Relaxed point defects in RbCB4N3 (P-62m)

Each is one defect in a periodic cell, named by the atoms that it adds and removes. Nearby atoms may have rearranged, and its site needn't be the most stable one. Unless it was free, the lattice is the bulk crystal's, which may come from another functional.

One N vacancy (B36C9N26Rb9, net moment 0.8 μB), relaxed in r2SCAN:
80
Lattice="8.8691 0 -5.6925 -4.4346 7.6809 -5.6925 4.4346 7.6809 5.6925" pbc="T T T"
N 6.686 1.28 -5.692
B 8.136 1.295 -5.691
N 4.458 2.573 -5.693
B 5.93 2.558 -5.692
C 2.223 3.843 -5.695
B 3.722 3.843 -5.69
C 6.695 3.877 -5.692
B 8.186 3.882 -5.691
B 1.469 5.14 -5.705
B 5.898 5.142 -5.69
N 4.437 5.152 -5.69
B 8.138 6.331 -5.691
B -0.751 6.383 -5.705
N 2.243 6.416 -5.702
B 3.697 6.406 -5.695
N 6.652 6.394 -5.69
B -2.962 7.68 -5.695
C -0.005 7.685 -5.695
B 1.495 7.684 -5.699
N 4.444 7.676 -5.692
B 5.922 7.669 -5.691
N 6.635 8.931 -5.692
B 8.12 8.948 -5.692
B -0.755 8.983 -5.69
N 2.239 8.951 -5.696
B 3.698 8.957 -5.692
B 1.455 10.229 -5.695
N 4.435 10.21 -5.685
B 5.906 10.218 -5.689
B 3.715 11.521 -5.682
C 6.654 11.517 -5.689
B 8.152 11.508 -5.695
N 4.435 12.801 -5.676
B 5.904 12.819 -5.682
N 6.679 14.098 -5.685
B 8.133 14.086 -5.692
Rb 7.402 2.687 -2.842
Rb 2.83 5.078 -2.848
Rb -1.378 7.592 -2.848
Rb 7.496 7.608 -2.842
Rb 2.892 10.324 -2.848
Rb 7.352 12.704 -2.848
N 0 0.01 0
N 2.188 1.267 0.002
B 1.467 2.536 0.002
N 0.005 2.564 0.002
N 4.412 2.574 0
C 6.647 3.841 0.003
C 2.164 3.859 0.001
B 3.689 3.856 0
B 1.414 5.148 0.002
B 5.895 5.138 0.004
N 4.417 5.15 0.001
N 2.212 6.403 0.002
B 3.68 6.399 0.002
N 6.624 6.416 0.008
B 8.12 6.384 0.01
C 0.01 7.626 0.001
B 1.505 7.683 0.002
N 4.425 7.676 0
B 5.908 7.681 0.001
C 8.872 7.685 0.003
B 10.371 7.687 0.004
N 2.243 8.943 0.002
N 6.632 8.947 -0.003
B 3.699 8.957 -0.003
B 8.131 8.987 -0.003
N -0.001 10.215 0
B 1.467 10.216 0.003
N 4.435 10.211 -0.01
B 5.907 10.225 -0.007
C 2.216 11.515 -0.003
B 3.716 11.52 -0.013
N -0.003 12.825 -0.003
B 1.467 12.815 -0.007
N 4.435 12.801 -0.019
N 2.191 14.096 -0.01
Rb 7.495 7.696 2.844
Rb 2.983 10.372 2.844
Rb 2.841 5.066 2.85
